Relaxed structures from a DFT study of interstitial O in amorphous In-Zn oxide (In:Zn = 1:1)

They can include metastable forms and reference structures, such as a clean host or a free molecule. Learned potentials proposed many of the starting structures, and made any amorphous part.

A periodic cell (In36O91Zn36), relaxed in r2SCAN:
163
Lattice="12.7836 0 0 0 12.7836 0 0 0 12.7836" pbc="T T T"
O 2.246 3.779 0.227
O 8.314 5.267 0.23
In 10.448 5.561 0.328
Zn 4.048 4.877 0.39
O 5.589 6.544 0.446
Zn 8.625 0.869 0.532
Zn 1.08 2.223 0.513
In 7.685 7.232 0.461
In 4.332 12.372 0.509
O 10.717 1.034 0.587
Zn 5.829 2.642 0.606
O 9.781 7.676 0.561
Zn 5.435 9.377 0.622
Zn 1.511 10.363 0.721
O 12.268 6.386 0.847
O 2.645 6.497 0.952
O 7.811 2.638 1.08
O 10.779 10.422 1.15
In 11.669 8.408 1.235
Zn 10.765 2.835 1.318
In 8.647 10.456 1.42
In 1.063 5.119 1.486
O 7.17 8.991 1.506
O 12.608 3.387 1.61
In 11.891 12.381 1.57
O 5.168 4.122 1.806
O 2.813 11.379 1.79
O 0.799 0.869 1.985
O 4.266 8.639 1.986
O 8.574 12.459 1.972
O 0.694 9.224 2.136
O 5.654 11.595 2.087
O 3.938 1.297 2.196
In 7.831 4.431 2.151
O 10.063 4.424 2.242
Zn 5.185 6.779 2.435
In 2.372 7.874 2.654
O 7.165 6.48 2.78
In 2.417 0.195 3.183
O 2.009 3.881 3.151
In 4.309 10.394 3.178
In 3.936 3.191 3.261
O 0.918 6.432 3.301
In 5.755 0.467 3.358
In 0.285 2.483 3.495
Zn 7.25 8.399 3.497
O 11.138 8.36 3.529
O 11.539 11.721 3.515
Zn 12.351 9.962 3.683
O 8.653 10.136 3.682
O 11.017 1.852 3.842
In 9.435 12.24 3.785
O 3.878 6.681 3.891
O 8.178 3.958 4.148
O 5.452 2.283 4.307
O 2.881 9.246 4.34
In 10.245 3.79 4.354
In 11.881 6.62 4.38
O 5.753 9.371 4.419
O 4.07 12.209 4.379
O 7.362 12.644 4.577
O 1.432 1.222 4.743
O 12.466 4.207 4.811
Zn 9.738 8.897 4.812
In 1.615 5.208 4.902
Zn 8.003 5.923 4.877
Zn 7.043 10.723 4.882
O 10.117 5.846 5.126
Zn 6.778 3.248 5.274
O 8.074 7.871 5.341
Zn 4.378 8.251 5.265
Zn 4.457 5.637 5.413
O 6.258 5.161 5.494
O 3.254 4.162 5.554
O 0.017 9.979 5.612
Zn 1.953 10.291 5.59
Zn 11.048 1.148 5.697
O 9.82 12.402 5.786
O 0.4 6.67 6.035
Zn 11.3 11.119 6.318
Zn 4.158 12.697 6.261
O 10.43 2.892 6.39
O 2.378 11.832 6.605
In 7.893 0.093 6.712
O 10.198 9.49 6.686
O 7.312 2.205 6.805
Zn 12.124 3.793 6.806
O 4.772 7.133 6.848
Zn 0.435 8.452 6.815
O 7.428 10.753 6.776
In 1.353 0.886 6.875
O 12.13 0.095 7.001
Zn 9.933 5.99 7.112
O 8.33 4.907 7.165
O 5.802 12.762 7.224
In 8.039 8.862 7.274
O 2.288 9.029 7.337
O 3.501 1.522 7.364
O 0.919 2.923 7.462
In 6.37 5.563 7.545
In 2.972 3.631 7.627
Zn 5.616 1.905 7.774
In 8.924 3.001 7.903
O 2.34 5.666 7.857
O 5.084 3.958 8.064
O 11.434 5.149 8.08
Zn 2.383 10.807 8.233
O 9.211 0.866 8.279
O 9.145 7.362 8.289
In 3.289 7.482 8.35
Zn 6.003 11.176 8.421
Zn 10.616 8.71 8.494
Zn 11.2 0.634 8.609
O 12.438 8.113 8.625
In 0.471 6.052 8.71
O 6.723 9.277 8.944
O 1.407 0.641 9.107
O 4.087 11.466 9.055
O 11.41 2.325 9.546
O 6.514 6.024 9.54
In 3.507 0.832 9.568
Zn 0.663 2.506 9.562
O 5.413 1.703 9.738
O 2.927 3.025 9.776
O 8.861 4.023 9.763
Zn 8.486 6.12 9.792
O 1.349 10.68 9.867
O 7.257 11.945 9.858
O 4.147 8.4 10.032
Zn 8.999 0.104 10.074
In 11.008 4.329 10.126
O 1.723 7.166 10.102
O 9.921 9.635 10.071
In 4.985 3.91 10.175
O 0.373 4.506 10.192
Zn 6.024 7.782 10.209
In 0.604 8.86 10.485
O 11.001 12.519 10.471
In 7.842 10.054 10.603
In 3.589 10.416 10.815
O 10.216 6.153 10.891
Zn 6.501 0.638 10.968
In 0.926 12.498 10.972
Zn 2.049 4.233 11.129
O 3.728 5.311 11.253
O 7.796 8.006 11.269
Zn 10.046 8.021 11.3
O 8.392 1.343 11.437
Zn 11.232 1.593 11.497
O 3.023 12.516 11.492
O 0.447 1.669 11.573
In 10.865 10.809 11.745
In 8.247 3.456 11.756
O 6.179 3.729 11.777
In 3.105 7.291 11.762
O 11.856 8.876 11.841
O 10.474 3.572 12.134
O 2.237 9.24 12.063
O 5.165 10.7 12.115
O 8.766 11.038 12.185
O 5.176 7.637 12.316
O 0.097 11.506 12.632
O 5.724 0.908 12.677

A periodic cell (In36O91Zn36), relaxed in HSE06:
163
Lattice="12.7836 0 0 0 12.7836 0 0 0 12.7836" pbc="T T T"
O 2.215 3.787 0.234
O 8.333 5.277 0.216
In 10.453 5.575 0.304
Zn 3.997 4.899 0.384
O 5.592 6.587 0.386
Zn 1.068 2.215 0.527
In 7.69 7.234 0.457
In 4.32 12.382 0.525
Zn 8.63 0.907 0.568
O 10.72 1.049 0.6
Zn 5.872 2.681 0.584
O 9.79 7.674 0.554
Zn 5.447 9.382 0.624
Zn 1.508 10.36 0.723
O 12.265 6.384 0.835
O 2.636 6.5 0.938
O 7.833 2.687 1.095
O 10.788 10.411 1.145
In 11.674 8.404 1.22
Zn 10.786 2.858 1.316
In 8.667 10.442 1.402
In 1.05 5.122 1.481
O 7.188 9.002 1.488
O 12.623 3.389 1.634
In 11.871 12.385 1.571
O 5.118 4.126 1.757
O 2.8 11.377 1.805
O 0.78 0.856 2.002
O 4.252 8.643 1.976
O 8.607 12.434 1.963
O 0.695 9.202 2.128
O 5.624 11.604 2.104
O 3.894 1.261 2.202
In 7.903 4.477 2.162
O 10.094 4.455 2.245
Zn 5.177 6.772 2.387
O 7.152 6.489 2.688
In 2.377 7.866 2.651
In 2.394 0.173 3.195
In 3.928 3.161 3.173
O 2.022 3.864 3.16
In 4.3 10.384 3.175
O 0.925 6.415 3.278
In 5.716 0.444 3.386
In 0.296 2.473 3.506
Zn 7.262 8.358 3.49
O 11.142 8.352 3.525
O 11.513 11.712 3.501
Zn 12.347 9.958 3.671
O 8.65 10.113 3.681
O 11.036 1.889 3.847
In 9.407 12.19 3.788
O 3.888 6.673 3.867
O 5.452 2.299 4.232
O 8.214 3.994 4.16
O 2.883 9.241 4.333
In 10.281 3.811 4.354
In 11.909 6.643 4.372
O 5.758 9.352 4.392
O 4.05 12.192 4.394
O 7.34 12.627 4.571
O 1.416 1.193 4.749
O 12.491 4.188 4.822
Zn 9.739 8.881 4.813
In 1.609 5.193 4.878
Zn 7.039 10.697 4.884
Zn 8.058 5.868 5.056
Zn 6.775 3.236 5.226
O 10.185 5.847 5.153
Zn 4.389 8.229 5.233
Zn 4.449 5.62 5.39
O 8.082 7.848 5.354
O 6.242 5.135 5.514
O 3.213 4.193 5.611
O 0.024 9.973 5.601
Zn 1.961 10.277 5.605
Zn 11.026 1.162 5.686
O 9.804 12.42 5.767
O 0.438 6.679 5.989
Zn 11.311 11.135 6.301
Zn 4.139 12.687 6.283
O 10.429 2.912 6.397
O 2.361 11.829 6.623
In 7.88 0.095 6.695
O 10.207 9.506 6.679
O 7.29 2.215 6.789
Zn 12.139 3.795 6.814
O 4.749 7.116 6.836
Zn 0.448 8.436 6.814
O 7.446 10.752 6.77
In 1.342 0.879 6.884
O 12.114 0.111 6.999
O 8.327 4.953 7.131
Zn 9.982 5.995 7.143
O 5.804 12.754 7.223
In 8.062 8.872 7.271
O 2.288 9.029 7.348
O 3.494 1.524 7.376
O 0.92 2.903 7.48
In 6.334 5.544 7.552
In 2.953 3.637 7.65
Zn 5.604 1.895 7.785
In 8.901 3.018 7.865
O 2.329 5.669 7.941
O 5.065 3.954 8.105
O 11.473 5.151 8.099
O 9.181 0.885 8.267
O 9.179 7.386 8.275
In 3.289 7.482 8.337
Zn 2.376 10.802 8.251
Zn 6.014 11.187 8.443
Zn 10.645 8.73 8.483
Zn 11.17 0.641 8.609
O 12.46 8.106 8.631
In 0.476 6.055 8.784
O 6.757 9.291 8.939
O 1.407 0.622 9.116
O 4.08 11.457 9.07
O 6.551 6.077 9.496
In 3.491 0.814 9.564
O 11.414 2.318 9.563
Zn 0.657 2.488 9.572
O 5.383 1.675 9.747
O 8.878 4.017 9.726
O 2.911 3.009 9.789
Zn 8.502 6.137 9.765
O 1.333 10.682 9.881
O 7.254 11.94 9.89
O 4.133 8.402 10.007
Zn 8.976 0.134 10.076
In 11.005 4.314 10.123
O 9.947 9.632 10.068
In 4.944 3.856 10.197
O 0.355 4.497 10.221
O 1.699 7.172 10.157
Zn 6.029 7.804 10.197
In 0.609 8.87 10.498
O 10.966 12.515 10.471
In 7.886 10.052 10.584
In 3.59 10.418 10.827
O 10.225 6.149 10.873
Zn 6.489 0.642 11.002
In 0.944 12.493 10.989
Zn 2.04 4.233 11.135
O 3.724 5.305 11.244
O 7.798 8.029 11.278
Zn 10.05 8.02 11.302
O 8.378 1.36 11.457
Zn 11.236 1.57 11.499
O 3.021 12.518 11.494
O 0.448 1.647 11.585
In 8.269 3.471 11.742
O 6.215 3.721 11.725
In 10.872 10.812 11.742
In 3.108 7.299 11.753
O 11.863 8.888 11.84
O 10.472 3.588 12.13
O 2.246 9.248 12.058
O 5.123 10.72 12.147
O 8.789 11.009 12.177
O 5.161 7.655 12.295
O 0.085 11.515 12.636
O 5.699 0.929 12.705

A periodic cell (In36O91Zn36, charge -1, net moment 1 μB), relaxed in r2SCAN:
163
Lattice="12.7836 0 0 0 12.7836 0 0 0 12.7836" pbc="T T T"
O 2.111 3.753 0.2
O 8.131 5.272 0.2
O 5.315 6.901 0.226
In 10.293 5.573 0.336
Zn 8.638 0.739 0.451
Zn 0.953 2.257 0.472
In 7.476 7.26 0.526
In 4.184 12.465 0.532
O 10.695 0.984 0.568
Zn 5.961 2.441 0.59
O 9.65 7.692 0.558
Zn 1.503 10.293 0.723
O 12.147 6.343 0.771
Zn 5.518 9.691 0.838
O 7.897 2.595 1.034
O 2.446 6.64 0.958
O 10.783 10.395 1.14
In 11.618 8.35 1.178
Zn 10.676 2.814 1.308
In 1.012 5.135 1.388
In 8.691 10.41 1.51
O 12.496 3.424 1.632
O 5.403 4.032 1.648
In 11.925 12.346 1.564
O 7.152 9.029 1.672
O 2.794 11.378 1.708
O 0.74 0.933 1.937
O 4.179 8.745 1.931
O 0.62 9.134 2.039
O 5.517 11.503 2.027
O 8.405 12.45 1.975
O 3.891 1.254 2.092
In 7.701 4.419 2.16
O 9.939 4.433 2.211
Zn 4.93 6.825 2.198
O 6.919 6.489 2.619
In 2.26 7.882 2.682
In 3.943 3.249 2.958
O 2.01 3.845 3.081
In 2.308 0.208 3.172
O 0.783 6.402 3.243
In 5.707 0.424 3.301
In 4.169 10.364 3.272
In 0.241 2.51 3.475
O 11.335 11.764 3.482
Zn 6.988 8.232 3.617
O 11.084 8.4 3.555
O 1.009 11.34 3.589
O 3.672 6.474 3.659
Zn 12.254 10.008 3.656
O 10.948 1.883 3.825
O 8.631 10.209 3.76
In 9.309 12.323 3.785
O 5.434 2.335 4.078
O 8.156 4.017 4.17
In 10.247 3.844 4.311
O 4.033 12.244 4.34
O 2.757 9.203 4.432
In 11.9 6.722 4.464
O 5.577 9.353 4.584
O 7.249 12.623 4.577
O 1.391 1.301 4.764
O 12.474 4.199 4.818
In 1.65 5.214 4.762
Zn 9.662 8.912 4.82
Zn 6.991 10.657 4.878
Zn 8.053 5.854 5.113
Zn 6.672 3.258 5.184
O 10.159 5.866 5.179
Zn 4.444 5.842 5.274
O 8.014 7.846 5.348
Zn 1.657 10.583 5.287
O 6.189 5.175 5.465
O 3.265 4.304 5.592
Zn 11.001 1.166 5.67
O 12.668 9.894 5.735
Zn 4.066 8.56 5.779
O 9.752 12.435 5.789
O 0.504 6.682 6.025
Zn 4.105 12.667 6.228
Zn 11.203 11.1 6.347
O 10.421 2.928 6.373
O 2.34 11.782 6.603
In 7.842 0.088 6.7
O 7.264 2.223 6.717
Zn 12.148 3.804 6.785
Zn 0.623 8.447 6.844
O 10.112 9.484 6.753
O 7.382 10.745 6.774
In 1.303 0.857 6.864
O 4.753 7.096 6.943
O 12.073 0.094 6.976
O 8.303 4.973 7.131
Zn 9.995 5.996 7.159
O 5.751 12.758 7.193
O 3.465 1.494 7.321
O 2.567 8.869 7.339
In 8.069 8.876 7.334
O 0.882 2.875 7.505
In 6.277 5.537 7.515
In 2.915 3.615 7.556
Zn 5.572 1.894 7.691
In 8.88 3.014 7.822
O 5.053 3.889 8.016
O 2.328 5.59 8.025
O 11.462 5.128 8.115
O 9.164 0.898 8.247
Zn 2.423 10.667 8.164
O 9.193 7.35 8.314
Zn 6.014 11.131 8.352
Zn 11.164 0.661 8.582
In 3.334 7.314 8.575
Zn 10.663 8.72 8.575
O 12.514 8.117 8.653
In 0.469 6.048 8.82
O 6.718 9.267 8.941
O 4.112 11.368 9.021
O 1.403 0.559 9.092
In 3.489 0.736 9.476
O 6.561 5.958 9.504
O 11.424 2.288 9.589
Zn 0.695 2.47 9.615
O 5.378 1.631 9.68
O 8.869 3.955 9.716
Zn 8.517 5.999 9.685
O 2.877 2.949 9.761
O 1.414 10.582 9.826
O 7.248 11.939 9.788
Zn 8.991 0.056 10.018
In 4.898 3.739 10.092
Zn 6.151 7.737 10.101
O 9.788 9.606 10.109
In 11.019 4.29 10.16
O 1.792 7.114 10.236
O 4.278 8.23 10.228
O 0.37 4.48 10.26
O 10.944 12.46 10.425
In 0.677 8.807 10.594
In 7.559 10.127 10.816
In 3.728 10.332 10.817
Zn 6.494 0.592 10.895
O 10.133 6.123 10.886
In 0.963 12.385 10.944
Zn 2.112 4.268 11.164
O 3.842 5.272 11.176
Zn 9.859 8.002 11.295
O 8.355 1.309 11.381
O 7.648 8.066 11.363
O 0.442 1.546 11.545
Zn 11.234 1.484 11.481
O 3.094 12.404 11.452
In 8.27 3.418 11.741
O 6.151 3.643 11.712
In 10.797 10.752 11.713
O 11.812 8.834 11.801
O 5.519 10.443 11.894
In 3.307 7.249 11.959
O 10.422 3.572 12.142
O 2.371 9.247 12.073
O 8.729 11.08 12.264
O 5.734 0.76 12.623
O 0.087 11.443 12.598
Zn 5.094 5.003 12.72

A periodic cell (In36O91Zn36, charge -1, net moment 1 μB), relaxed in HSE06:
163
Lattice="12.7836 0 0 0 12.7836 0 0 0 12.7836" pbc="T T T"
O 2.109 3.754 0.228
O 8.129 5.282 0.197
O 5.318 6.918 0.219
In 10.289 5.583 0.327
Zn 8.656 0.769 0.476
Zn 0.951 2.253 0.492
In 7.483 7.269 0.513
O 9.661 7.687 0.548
O 10.706 1 0.571
Zn 5.994 2.459 0.562
In 4.152 12.489 0.554
Zn 1.506 10.291 0.718
O 12.138 6.34 0.782
Zn 5.529 9.712 0.846
O 2.428 6.656 0.94
O 7.91 2.618 1.031
O 10.792 10.375 1.124
In 11.635 8.348 1.158
Zn 10.698 2.84 1.306
In 1.01 5.142 1.386
In 8.716 10.399 1.481
O 5.412 4.042 1.619
O 7.174 9.04 1.642
In 11.902 12.349 1.561
O 12.516 3.432 1.651
O 2.778 11.391 1.719
O 4.173 8.764 1.926
O 0.721 0.92 1.96
O 0.626 9.13 2.045
O 5.488 11.528 2.033
O 8.445 12.419 1.962
O 3.851 1.249 2.099
In 7.724 4.44 2.151
O 9.944 4.453 2.209
Zn 4.952 6.854 2.198
O 6.937 6.509 2.603
In 2.27 7.871 2.676
In 3.946 3.243 2.873
O 2.033 3.832 3.102
In 2.297 0.216 3.184
O 0.797 6.386 3.23
In 5.672 0.418 3.328
In 4.158 10.369 3.265
In 0.247 2.514 3.487
O 11.314 11.753 3.46
Zn 7.036 8.264 3.602
O 11.085 8.383 3.562
O 1.034 11.326 3.622
O 3.693 6.496 3.659
Zn 12.236 10.003 3.657
O 10.966 1.924 3.825
O 8.607 10.168 3.756
In 9.292 12.255 3.785
O 5.431 2.349 4.021
O 8.161 4.032 4.156
In 10.248 3.854 4.307
O 4.014 12.243 4.348
In 11.908 6.711 4.436
O 2.768 9.203 4.422
O 5.578 9.36 4.559
O 7.234 12.614 4.564
O 1.36 1.273 4.772
O 12.485 4.195 4.823
In 1.638 5.205 4.758
Zn 9.667 8.897 4.831
Zn 6.978 10.656 4.897
Zn 8.051 5.851 5.136
Zn 6.672 3.252 5.151
O 10.179 5.859 5.172
Zn 4.436 5.81 5.271
Zn 1.675 10.541 5.339
O 8.017 7.844 5.365
O 6.186 5.16 5.481
O 3.222 4.336 5.648
Zn 10.981 1.176 5.653
Zn 4.085 8.535 5.745
O 12.667 9.894 5.736
O 9.734 12.451 5.771
O 0.506 6.689 5.978
Zn 4.084 12.668 6.245
O 10.413 2.939 6.377
Zn 11.209 11.116 6.351
O 2.325 11.789 6.628
In 7.832 0.097 6.683
O 7.245 2.226 6.708
Zn 12.149 3.806 6.792
Zn 0.608 8.421 6.846
O 10.116 9.502 6.757
O 7.399 10.755 6.781
In 1.289 0.857 6.876
O 4.729 7.085 6.939
O 12.057 0.111 6.978
O 8.298 4.978 7.14
Zn 10.013 5.981 7.154
O 5.749 12.755 7.187
O 3.454 1.501 7.335
O 2.547 8.874 7.344
In 8.09 8.888 7.337
O 0.879 2.862 7.517
In 6.257 5.52 7.516
In 2.893 3.623 7.585
Zn 5.558 1.891 7.699
In 8.863 3.016 7.804
O 5.034 3.89 8.047
O 11.481 5.127 8.132
O 2.302 5.593 8.073
O 9.14 0.908 8.24
Zn 2.412 10.664 8.19
O 9.215 7.356 8.289
Zn 6.028 11.142 8.365
Zn 11.139 0.669 8.587
In 3.315 7.321 8.56
Zn 10.678 8.716 8.57
O 12.526 8.095 8.664
In 0.464 6.043 8.886
O 6.747 9.276 8.935
O 4.106 11.356 9.037
O 1.41 0.549 9.107
In 3.48 0.72 9.47
O 6.585 5.989 9.467
O 11.434 2.281 9.612
Zn 0.696 2.458 9.633
Zn 8.533 5.99 9.645
O 5.351 1.613 9.688
O 8.883 3.938 9.703
O 2.863 2.942 9.776
O 1.363 10.592 9.826
O 7.241 11.935 9.812
Zn 8.969 0.075 10.025
In 4.869 3.706 10.106
Zn 6.157 7.749 10.086
O 9.81 9.591 10.11
In 11.016 4.276 10.165
O 4.272 8.219 10.208
O 0.358 4.475 10.298
O 1.791 7.122 10.263
O 10.913 12.454 10.426
In 0.692 8.814 10.595
In 7.576 10.12 10.812
In 3.767 10.325 10.83
Zn 6.476 0.585 10.917
O 10.135 6.111 10.876
In 0.99 12.375 10.964
Zn 2.115 4.263 11.189
O 3.85 5.262 11.181
Zn 9.856 7.991 11.292
O 8.331 1.318 11.398
O 7.651 8.069 11.36
Zn 11.256 1.449 11.48
O 3.104 12.383 11.459
O 0.459 1.523 11.563
In 8.284 3.424 11.731
O 6.173 3.651 11.677
In 10.807 10.74 11.698
O 11.838 8.841 11.799
O 5.55 10.412 11.879
In 3.311 7.247 11.951
O 10.413 3.594 12.147
O 2.393 9.261 12.057
O 8.753 11.052 12.246
O 5.684 0.78 12.628
O 0.08 11.454 12.604
Zn 5.145 5.027 12.69

A periodic cell (In36O91Zn36, charge -2), relaxed in r2SCAN:
163
Lattice="12.7836 0 0 0 12.7836 0 0 0 12.7836" pbc="T T T"
O 2.111 3.745 0.196
O 8.136 5.27 0.192
O 5.32 6.885 0.228
In 10.302 5.568 0.333
Zn 8.629 0.736 0.451
Zn 0.949 2.251 0.473
In 7.477 7.257 0.512
In 4.182 12.495 0.524
O 10.68 0.978 0.566
Zn 5.974 2.443 0.601
O 9.655 7.68 0.56
Zn 1.496 10.297 0.73
O 12.153 6.34 0.767
Zn 5.506 9.737 0.858
O 7.908 2.604 1.036
O 2.447 6.626 0.958
O 10.765 10.385 1.113
In 11.617 8.353 1.187
Zn 10.676 2.802 1.326
In 1.011 5.131 1.392
In 8.681 10.424 1.485
O 12.496 3.426 1.629
O 7.154 9.032 1.627
O 2.83 11.377 1.604
In 11.907 12.342 1.591
O 5.398 4.02 1.658
O 0.723 0.93 1.932
O 4.173 8.74 1.924
O 0.632 9.093 1.989
O 5.501 11.482 2.045
O 8.327 12.449 1.964
O 3.858 1.234 2.119
In 7.71 4.43 2.16
O 9.943 4.442 2.202
Zn 4.952 6.84 2.206
O 6.943 6.504 2.619
In 2.26 7.869 2.688
In 3.928 3.222 2.968
O 2.008 3.867 3.072
In 2.244 0.113 3.182
In 5.676 0.407 3.299
O 0.771 6.408 3.263
In 4.091 10.357 3.271
In 0.265 2.508 3.474
O 11.215 11.773 3.457
O 3.686 6.435 3.635
Zn 7.027 8.287 3.594
O 11.122 8.494 3.576
O 1.096 11.284 3.645
Zn 12.338 10.121 3.651
O 8.548 10.169 3.748
O 10.964 1.926 3.798
In 9.235 12.286 3.783
O 5.449 2.333 4.069
O 8.181 4.037 4.173
In 10.285 3.885 4.305
O 4.043 12.223 4.353
In 11.924 6.83 4.503
O 2.769 9.119 4.469
O 5.56 9.342 4.562
O 7.217 12.623 4.595
O 1.45 1.352 4.766
O 12.493 4.179 4.838
In 1.635 5.208 4.771
Zn 9.667 8.956 4.818
Zn 6.917 10.672 4.892
Zn 8.055 5.87 5.101
Zn 6.693 3.254 5.168
O 10.192 5.901 5.17
Zn 4.449 5.824 5.257
O 8.024 7.847 5.348
Zn 1.667 10.573 5.299
O 6.195 5.166 5.46
Zn 10.981 1.158 5.614
O 3.259 4.302 5.595
Zn 4.087 8.522 5.775
O 12.669 9.886 5.812
O 9.732 12.433 5.79
O 0.515 6.682 6.064
Zn 4.104 12.655 6.233
Zn 11.215 11.11 6.333
O 10.418 2.924 6.361
O 2.351 11.779 6.632
In 7.838 0.085 6.712
O 7.265 2.227 6.715
In 1.303 0.851 6.84
Zn 12.147 3.783 6.79
O 10.09 9.502 6.757
O 7.361 10.741 6.777
O 12.063 0.121 6.949
Zn 0.648 8.457 6.884
O 4.763 7.077 6.952
O 8.314 4.977 7.118
Zn 10.005 6.003 7.149
O 5.75 12.761 7.205
O 3.473 1.496 7.324
In 8.064 8.87 7.323
O 2.58 8.857 7.381
O 0.885 2.868 7.515
In 6.285 5.529 7.509
In 2.915 3.607 7.556
Zn 5.57 1.898 7.687
In 8.886 3.017 7.814
O 5.056 3.89 8.02
O 2.337 5.577 8.039
O 11.461 5.12 8.112
Zn 2.419 10.659 8.18
O 9.158 0.903 8.254
O 9.2 7.351 8.311
Zn 6.01 11.123 8.355
Zn 11.161 0.669 8.564
In 3.346 7.299 8.592
Zn 10.664 8.732 8.566
O 12.506 8.106 8.676
In 0.47 6.045 8.812
O 6.723 9.257 8.94
O 4.118 11.354 9.027
O 1.395 0.559 9.083
In 3.485 0.731 9.466
O 6.57 5.953 9.499
O 11.418 2.289 9.584
Zn 0.692 2.462 9.609
O 5.378 1.63 9.679
O 8.868 3.958 9.711
Zn 8.525 6.006 9.684
O 2.879 2.946 9.762
O 1.393 10.582 9.83
O 7.25 11.937 9.781
Zn 8.994 0.052 10.023
In 4.897 3.734 10.095
Zn 6.159 7.73 10.101
O 9.791 9.61 10.107
In 11.02 4.288 10.157
O 1.795 7.101 10.243
O 4.29 8.22 10.241
O 0.37 4.477 10.254
O 10.944 12.465 10.412
In 0.684 8.798 10.602
In 7.566 10.122 10.81
In 3.737 10.335 10.829
Zn 6.495 0.59 10.889
O 10.14 6.121 10.884
In 0.964 12.387 10.944
Zn 2.108 4.267 11.161
O 3.842 5.267 11.179
Zn 9.88 8.003 11.295
O 7.667 8.055 11.349
O 8.351 1.314 11.378
O 3.1 12.425 11.419
O 0.436 1.549 11.54
Zn 11.23 1.483 11.482
In 8.272 3.421 11.739
O 6.15 3.641 11.716
In 10.808 10.757 11.708
O 11.81 8.827 11.798
O 5.541 10.431 11.881
In 3.314 7.25 11.97
O 10.424 3.566 12.138
O 2.374 9.244 12.061
O 8.731 11.105 12.24
O 5.746 0.766 12.625
O 0.072 11.453 12.596
Zn 5.073 4.988 12.736

A periodic cell (In36O91Zn36, charge -2), relaxed in HSE06:
163
Lattice="12.7836 0 0 0 12.7836 0 0 0 12.7836" pbc="T T T"
O 2.102 3.748 0.217
O 8.133 5.281 0.191
O 5.325 6.901 0.218
In 10.298 5.577 0.324
Zn 8.651 0.765 0.471
Zn 0.944 2.249 0.489
In 7.484 7.269 0.503
O 10.694 0.995 0.566
Zn 6.007 2.462 0.574
O 9.669 7.676 0.551
In 4.146 12.524 0.55
Zn 1.504 10.287 0.724
O 12.146 6.332 0.771
O 2.444 6.635 0.945
Zn 5.526 9.765 0.876
O 7.92 2.627 1.033
O 10.783 10.367 1.098
In 11.638 8.348 1.158
Zn 10.697 2.827 1.32
In 1.012 5.14 1.392
In 8.716 10.412 1.464
O 12.513 3.435 1.65
O 5.398 4.024 1.629
O 7.182 9.044 1.609
O 2.819 11.382 1.61
In 11.896 12.346 1.579
O 0.702 0.925 1.949
O 4.173 8.758 1.921
O 8.379 12.419 1.948
O 0.644 9.069 1.974
O 3.808 1.22 2.14
O 5.474 11.511 2.055
In 7.734 4.45 2.152
O 9.948 4.46 2.2
Zn 4.964 6.862 2.199
O 6.955 6.519 2.601
In 2.271 7.858 2.685
In 3.924 3.212 2.887
O 2.026 3.859 3.088
In 2.208 0.103 3.201
In 5.627 0.403 3.338
O 0.783 6.393 3.25
In 4.077 10.36 3.266
O 11.202 11.768 3.429
In 0.267 2.512 3.485
O 3.704 6.456 3.636
Zn 7.058 8.304 3.586
O 11.13 8.484 3.584
Zn 12.331 10.118 3.649
O 8.545 10.149 3.748
O 1.095 11.264 3.651
O 10.973 1.957 3.803
In 9.222 12.246 3.781
O 5.438 2.348 4.022
O 8.184 4.051 4.159
In 10.285 3.893 4.301
O 4.016 12.213 4.368
In 11.932 6.821 4.475
O 2.776 9.121 4.461
O 5.563 9.348 4.542
O 7.204 12.619 4.578
O 1.412 1.333 4.778
O 12.499 4.173 4.843
In 1.621 5.2 4.767
Zn 9.676 8.948 4.826
Zn 6.916 10.668 4.903
Zn 6.69 3.251 5.137
Zn 8.057 5.866 5.126
O 10.213 5.894 5.162
Zn 4.44 5.792 5.254
Zn 1.663 10.564 5.31
O 8.032 7.848 5.362
O 6.192 5.156 5.475
Zn 10.964 1.173 5.61
O 3.216 4.333 5.647
Zn 4.101 8.508 5.749
O 12.668 9.888 5.824
O 9.716 12.453 5.769
O 0.517 6.689 6.015
Zn 11.223 11.125 6.345
Zn 4.079 12.65 6.254
O 10.41 2.938 6.368
In 7.827 0.093 6.692
O 7.245 2.229 6.705
O 2.329 11.785 6.651
Zn 12.15 3.787 6.796
O 10.095 9.523 6.764
O 7.376 10.75 6.78
In 1.287 0.851 6.852
O 4.741 7.066 6.947
Zn 0.642 8.437 6.879
O 12.045 0.136 6.957
O 8.308 4.984 7.128
Zn 10.023 5.988 7.143
O 5.747 12.757 7.198
O 3.464 1.503 7.338
In 8.087 8.884 7.326
O 2.565 8.857 7.392
O 0.882 2.856 7.526
In 6.264 5.515 7.511
In 2.895 3.615 7.583
Zn 5.556 1.893 7.694
In 8.867 3.02 7.795
O 5.038 3.891 8.049
O 11.479 5.12 8.128
O 2.312 5.58 8.085
O 9.132 0.912 8.245
Zn 2.404 10.655 8.197
O 9.223 7.357 8.284
Zn 6.025 11.134 8.367
Zn 11.135 0.676 8.572
In 3.331 7.303 8.579
Zn 10.681 8.726 8.56
O 12.52 8.083 8.683
In 0.466 6.041 8.875
O 6.754 9.267 8.934
O 4.111 11.341 9.038
O 1.403 0.55 9.098
In 3.477 0.715 9.461
O 6.594 5.983 9.463
O 11.428 2.282 9.606
Zn 0.695 2.451 9.625
Zn 8.541 5.997 9.642
O 5.351 1.613 9.686
O 8.882 3.941 9.697
O 2.866 2.939 9.776
O 1.34 10.593 9.823
O 7.24 11.933 9.808
Zn 8.97 0.072 10.028
In 4.87 3.702 10.109
Zn 6.168 7.741 10.089
O 9.815 9.595 10.106
In 11.017 4.274 10.161
O 4.287 8.206 10.221
O 0.357 4.474 10.289
O 1.795 7.109 10.268
O 10.911 12.459 10.413
In 0.698 8.806 10.598
In 7.582 10.115 10.81
In 3.78 10.327 10.84
Zn 6.476 0.586 10.912
O 10.141 6.109 10.872
In 0.992 12.375 10.96
Zn 2.111 4.265 11.182
O 3.849 5.257 11.181
Zn 9.879 7.992 11.291
O 7.672 8.059 11.348
O 8.325 1.323 11.393
O 3.112 12.403 11.425
Zn 11.252 1.447 11.479
O 0.454 1.524 11.555
In 8.284 3.429 11.729
O 6.172 3.65 11.682
In 10.819 10.745 11.692
O 11.834 8.832 11.789
O 5.571 10.398 11.872
In 3.317 7.248 11.962
O 2.398 9.256 12.037
O 10.414 3.588 12.143
O 8.757 11.072 12.228
O 5.692 0.786 12.631
O 0.067 11.459 12.595
Zn 5.12 5.01 12.708
